Relaxed surfaces of CuNi2N3Li6 (P-3m1)

Miller indices refer to the conventional cell with roughly a = 3.7 Å, c = 10.6 Å. A slab's termination, or an adsorbate's site, needn't be the most stable one. Unless it was free, the lattice is the bulk crystal's, which may come from another functional.

A (10-10) slab (8 Cu, 48 Li, 24 N and 16 Ni atoms), relaxed in r2SCAN:
96
Lattice="7.4347 0 0 3.7119 10.6584 0 0 0 25.9576" pbc="T T F"
Li 3.712 5.222 7.036
Li 7.43 5.222 7.036
Li 3.715 1.795 7.095
Li 7.433 1.795 7.095
Li 3.711 8.681 7.091
Li 7.428 8.681 7.091
Ni 1.854 3.613 8.03
Ni 5.571 3.613 8.03
Ni 5.57 7.109 8.037
Ni 9.287 7.109 8.037
Cu 1.856 0.033 8.058
Cu 5.574 0.033 8.058
N 5.571 5.362 8.081
N 9.288 5.362 8.081
N 1.856 1.843 8.162
N 5.573 1.843 8.162
N 5.568 8.884 8.164
N 9.285 8.884 8.164
Li 3.71 5.815 9.229
Li 7.427 5.815 9.229
Li 3.709 2.333 9.262
Li 7.426 2.333 9.262
Li 3.709 9.206 9.276
Li 7.426 9.206 9.276
Li 1.847 4.837 10.245
Li 5.565 4.837 10.245
Li 1.848 1.459 10.272
Li 5.565 1.459 10.272
Li 5.565 8.316 10.256
Li 9.283 8.316 10.256
N 3.706 1.799 11.384
N 7.423 1.799 11.384
Ni 3.705 3.578 11.403
Ni 7.422 3.578 11.403
N 3.703 5.321 11.373
N 7.421 5.321 11.373
Ni 3.703 7.066 11.394
Ni 7.42 7.066 11.394
N 3.698 8.841 11.377
N 7.416 8.841 11.377
Cu 7.417 10.651 11.425
Cu 11.134 10.651 11.425
Li 1.845 2.192 12.423
Li 5.562 2.192 12.423
Li 5.56 5.676 12.408
Li 9.278 5.676 12.408
Li 5.557 9.063 12.407
Li 9.274 9.063 12.407
Li 3.698 4.978 13.549
Li 7.415 4.978 13.549
Li 3.696 8.461 13.535
Li 7.414 8.461 13.535
Li 3.701 1.591 13.55
Li 7.419 1.591 13.55
Cu 1.841 0.002 14.532
Cu 5.559 0.002 14.532
N 1.842 1.812 14.581
N 5.56 1.812 14.581
Ni 1.838 3.587 14.564
Ni 5.555 3.587 14.564
N 5.555 5.333 14.585
N 9.272 5.333 14.585
Ni 5.553 7.076 14.554
Ni 9.271 7.076 14.554
N 5.553 8.855 14.574
N 9.27 8.855 14.574
Li 3.693 2.338 15.702
Li 7.41 2.338 15.702
Li 3.693 5.817 15.713
Li 7.411 5.817 15.713
Li 3.693 9.194 15.685
Li 7.411 9.194 15.685
Li 1.832 1.448 16.682
Li 5.55 1.448 16.682
Li 1.831 4.838 16.729
Li 5.548 4.839 16.729
Li 5.55 8.321 16.696
Li 9.267 8.321 16.696
N 3.69 1.77 17.794
N 7.408 1.77 17.794
N 3.685 8.81 17.796
N 7.402 8.81 17.796
Ni 3.689 3.544 17.921
Ni 7.406 3.544 17.921
N 3.687 5.291 17.876
N 7.404 5.291 17.876
Ni 3.687 7.041 17.927
Ni 7.405 7.041 17.927
Cu 7.402 10.621 17.9
Cu 11.119 10.621 17.9
Li 1.83 1.973 18.867
Li 5.548 1.972 18.867
Li 5.546 5.431 18.922
Li 9.263 5.431 18.922
Li 5.543 8.859 18.863
Li 9.26 8.859 18.863
